Relaxed point defects in Co2AlSi2 (P-3m1)

Each is one defect in a periodic cell, named by the atoms that it adds and removes. Nearby atoms may have rearranged, and its site needn't be the most stable one. Unless it was free, the lattice is the bulk crystal's, which may come from another functional.

One Co vacancy (Al14Co27Si28), relaxed in r2SCAN:
69
Lattice="3.8935 0 -9.1666 7.7871 6.7438 0 1.9468 -10.1157 0" pbc="T T T"
Al 9.734 3.372 -9.16
Co 7.767 -4.527 -8.423
Co 11.7 -4.472 -8.423
Co 5.823 -1.09 -8.423
Co 9.771 -1.125 -8.42
Co 11.692 2.219 -8.423
Co 7.756 2.253 -8.424
Si 9.73 -5.624 -7.574
Si 5.837 -5.497 -7.564
Si 11.577 -2.312 -7.564
Si 3.892 -2.242 -7.574
Si 7.788 -2.246 -7.576
Si 5.948 1.067 -7.564
Si 9.74 1.123 -7.574
Si 5.84 -7.869 -6.221
Si 3.874 -4.477 -6.172
Si 7.806 -4.481 -6.172
Si 5.845 -1.147 -6.172
Si 9.713 -1.116 -6.166
Si 7.815 2.254 -6.172
Si 9.726 5.594 -6.172
Co 5.839 -5.643 -5.346
Co 3.892 -2.25 -5.325
Co 7.788 -2.248 -5.329
Co 11.702 -2.238 -5.346
Co 5.822 1.136 -5.345
Co 9.734 1.126 -5.326
Co 7.79 4.495 -5.326
Al 3.892 -6.745 -4.571
Al 5.841 -3.381 -4.583
Al 9.742 -3.366 -4.579
Al 3.894 0 -4.574
Al 7.781 0.004 -4.579
Al 5.841 3.373 -4.578
Al 9.734 3.371 -4.567
Co 5.841 -7.868 -3.846
Co 3.898 -4.499 -3.841
Co 7.784 -4.498 -3.845
Co 1.947 -1.119 -3.841
Co 5.84 -1.122 -3.845
Co 9.736 -1.125 -3.83
Co 7.782 2.248 -3.841
Si 3.887 -8.982 -2.987
Si 5.84 -5.623 -2.988
Si 3.898 -2.246 -2.985
Si 7.797 -2.245 -2.986
Si 5.842 1.124 -2.988
Si 9.73 1.112 -2.983
Si 7.783 4.501 -2.984
Si 3.899 -4.501 -1.596
Si 7.781 -4.507 -1.595
Si 1.941 -1.125 -1.596
Si 5.843 -1.118 -1.597
Si 3.906 2.251 -1.597
Si 7.777 2.256 -1.594
Si 9.734 -1.126 -1.54
Co 1.947 -5.602 -0.731
Co 5.829 -5.633 -0.734
Co 7.772 -2.257 -0.731
Co 3.895 -2.247 -0.735
Co 1.963 1.115 -0.731
Co 5.857 1.12 -0.734
Co 7.781 4.512 -0.735
Al 1.946 -10.024 -0.013
Al 3.815 -6.79 -0.014
Al 5.82 -3.391 -0.009
Al 1.941 -3.343 -0.009
Al 3.921 -0.008 -0.009
Al 7.867 -0.045 -0.014

One Al vacancy (Al13Co28Si28), relaxed in r2SCAN:
69
Lattice="3.8935 0 -9.1666 7.7871 6.7438 0 1.9468 -10.1157 0" pbc="T T T"
Al 7.775 -6.756 -9.163
Al 5.835 -3.355 -9.161
Al 9.751 -3.376 -9.161
Co 5.84 -7.937 -8.427
Co 7.787 -4.496 -8.429
Co 11.742 -4.463 -8.429
Co 5.779 -1.086 -8.426
Co 9.722 -1.122 -8.428
Co 11.686 2.236 -8.425
Co 7.794 2.257 -8.426
Si 5.842 -5.651 -7.58
Si 9.759 -5.604 -7.581
Si 11.7 -2.259 -7.577
Si 3.895 -2.227 -7.575
Si 7.76 -2.234 -7.581
Si 5.822 1.115 -7.574
Si 9.734 1.125 -7.572
Si 5.839 -7.872 -6.179
Si 3.894 -4.484 -6.183
Si 7.784 -4.499 -6.189
Si 5.837 -1.121 -6.179
Si 9.744 -1.127 -6.188
Si 7.776 2.243 -6.183
Si 9.741 5.619 -6.183
Co 5.84 -5.624 -5.329
Co 11.686 -2.25 -5.321
Co 3.896 -2.242 -5.318
Co 7.785 -2.246 -5.331
Co 5.837 1.122 -5.315
Co 9.732 1.125 -5.323
Co 7.789 4.495 -5.331
Al 3.893 -6.743 -4.584
Al 5.841 -3.373 -4.585
Al 9.733 -3.372 -4.605
Al 3.894 0.001 -4.562
Al 7.787 0.001 -4.582
Al 5.84 3.372 -4.583
Al 9.735 3.371 -4.583
Co 7.791 -4.494 -3.851
Co 5.838 -7.867 -3.835
Co 3.896 -4.497 -3.844
Co 1.941 -1.122 -3.846
Co 5.842 -1.126 -3.835
Co 9.732 -1.13 -3.849
Co 7.787 2.252 -3.838
Si 3.886 -8.991 -2.984
Si 5.852 -5.615 -2.983
Si 7.79 -2.25 -2.988
Si 3.884 -2.244 -2.979
Si 5.844 1.127 -2.978
Si 9.734 1.112 -2.983
Si 7.789 4.5 -2.988
Si 3.893 -4.497 -1.595
Si 7.805 -4.487 -1.593
Si 1.927 -1.113 -1.589
Si 5.868 -1.138 -1.586
Si 9.732 -1.145 -1.591
Si 3.868 2.232 -1.585
Si 7.785 2.279 -1.586
Co 1.942 -5.608 -0.742
Co 5.833 -5.629 -0.741
Co 3.906 -2.25 -0.739
Co 7.848 -2.286 -0.74
Co 1.886 1.091 -0.738
Co 5.84 1.124 -0.737
Co 7.788 4.565 -0.74
Al 3.877 0.004 -0.005
Al 7.792 -0.017 -0.005
Al 5.852 3.384 -0.004

One Si vacancy (Al14Co28Si27, net moment 2.3 μB), relaxed in r2SCAN:
69
Lattice="3.8935 0 -9.1666 7.7871 6.7438 0 1.9468 -10.1157 0" pbc="T T T"
Al 5.834 -3.351 -9.155
Al 9.719 -3.389 -9.152
Al 9.734 3.369 -9.157
Al 5.84 -9.998 -9.136
Al 7.683 -6.806 -9.138
Al 11.786 -0.063 -9.144
Al 7.81 -0.006 -9.149
Co 7.769 -4.53 -8.428
Co 11.7 -4.476 -8.428
Co 5.823 -1.093 -8.428
Co 9.772 -1.126 -8.424
Co 11.692 2.216 -8.427
Co 7.755 2.252 -8.43
Si 9.723 -5.631 -7.574
Si 7.788 -2.251 -7.576
Si 3.892 -2.238 -7.574
Si 9.75 1.119 -7.574
Si 5.837 -5.576 -7.547
Si 11.65 -2.276 -7.548
Si 5.871 1.108 -7.545
Co 5.842 -7.874 -6.434
Si 3.889 -4.464 -6.177
Si 7.789 -4.478 -6.176
Si 5.86 -1.14 -6.177
Si 9.713 -1.132 -6.171
Si 7.82 2.232 -6.179
Si 9.703 5.598 -6.178
Co 5.838 -5.587 -5.319
Co 7.787 -2.252 -5.329
Co 11.649 -2.262 -5.32
Co 3.89 -2.237 -5.329
Co 5.876 1.105 -5.315
Co 9.743 1.121 -5.328
Co 7.78 4.484 -5.327
Al 7.752 -6.764 -4.668
Al 3.892 0.043 -4.685
Al 3.923 -6.76 -4.646
Al 5.836 -3.367 -4.566
Al 9.731 -3.38 -4.565
Al 7.797 -0.004 -4.562
Al 9.734 3.371 -4.569
Co 5.843 -7.871 -3.82
Co 3.891 -4.5 -3.842
Co 7.786 -4.506 -3.843
Co 1.955 -1.123 -3.842
Co 5.832 -1.12 -3.844
Co 9.739 -1.123 -3.833
Co 7.78 2.253 -3.842
Si 3.903 -8.978 -2.996
Si 5.838 -5.642 -2.988
Si 3.894 -2.239 -2.987
Si 7.796 -2.247 -2.99
Si 5.826 1.132 -2.986
Si 9.739 1.109 -2.992
Si 7.782 4.493 -2.985
Si 3.902 -4.498 -1.598
Si 7.779 -4.511 -1.595
Si 1.937 -1.129 -1.597
Si 5.839 -1.116 -1.597
Si 3.906 2.248 -1.592
Si 7.78 2.253 -1.595
Si 9.738 -1.129 -1.546
Co 1.947 -5.591 -0.747
Co 5.823 -5.634 -0.732
Co 7.762 -2.267 -0.747
Co 3.895 -2.247 -0.732
Co 1.972 1.106 -0.745
Co 5.866 1.113 -0.73
Co 7.78 4.516 -0.732
